Relaxed structures from a DFT study of a free-standing 0.82 nm diameter [001] nanowire of TiSi (Pnma); 18 atoms per repeat

They can include metastable forms, forms that only their symmetry keeps from distorting, and reference structures, such as a clean host or a free molecule. Many lattices were held, and may come from another functional.

A wire (9 Si and 9 Ti atoms), relaxed in PBEsol:
18
Lattice="4.9922 0 0 0 18.5 0 0 -9.25 16.0215" pbc="T F F"
Ti 0.542 4.625 4.694
Si 3.107 4.625 5.22
Si 1.765 2.741 5.798
Si 1.765 6.509 5.798
Ti 4.364 2.935 6.753
Ti 4.364 6.315 6.753
Ti 1.927 1.257 7.732
Ti 1.862 4.625 7.686
Ti 1.927 7.993 7.732
Si 4.37 0.941 8.371
Si 4.37 8.31 8.371
Si 4.377 4.625 8.584
Si 0.657 2.667 9.32
Si 0.657 6.583 9.32
Ti 3.094 2.879 9.791
Ti 3.094 6.371 9.791
Ti 0.678 4.625 10.878
Si 3.14 4.625 11.602

A wire (9 Si and 9 Ti atoms), relaxed in r2SCAN:
18
Lattice="4.9922 0 0 0 18.5 0 0 -9.25 16.0215" pbc="T F F"
Ti 0.535 4.625 4.67
Si 3.105 4.625 5.196
Si 1.769 2.73 5.763
Si 1.769 6.52 5.763
Ti 4.367 2.928 6.748
Ti 4.367 6.322 6.748
Ti 1.926 1.245 7.715
Ti 1.861 4.625 7.672
Ti 1.925 8.005 7.715
Si 4.376 0.923 8.38
Si 4.376 8.327 8.38
Si 4.371 4.625 8.598
Si 0.65 2.661 9.315
Si 0.65 6.589 9.315
Ti 3.09 2.874 9.833
Ti 3.09 6.376 9.833
Ti 0.689 4.625 10.891
Si 3.148 4.625 11.658

A wire (9 Si and 9 Ti atoms, net moment 0.8 μB), relaxed in r2SCAN:
18
Lattice="4.9922 0 0 0 18.5 0 0 -9.25 16.0215" pbc="T F F"
Ti 0.53 4.625 4.654
Si 3.074 4.625 5.208
Si 1.788 2.716 5.768
Si 1.788 6.534 5.768
Ti 4.378 2.927 6.74
Ti 4.378 6.323 6.74
Ti 1.924 1.237 7.723
Ti 1.858 4.625 7.683
Ti 1.924 8.013 7.723
Si 4.372 0.924 8.373
Si 4.372 8.326 8.373
Si 4.373 4.625 8.59
Si 0.646 2.658 9.312
Si 0.646 6.592 9.312
Ti 3.081 2.886 9.829
Ti 3.081 6.364 9.829
Ti 0.693 4.625 10.895
Si 3.159 4.625 11.672
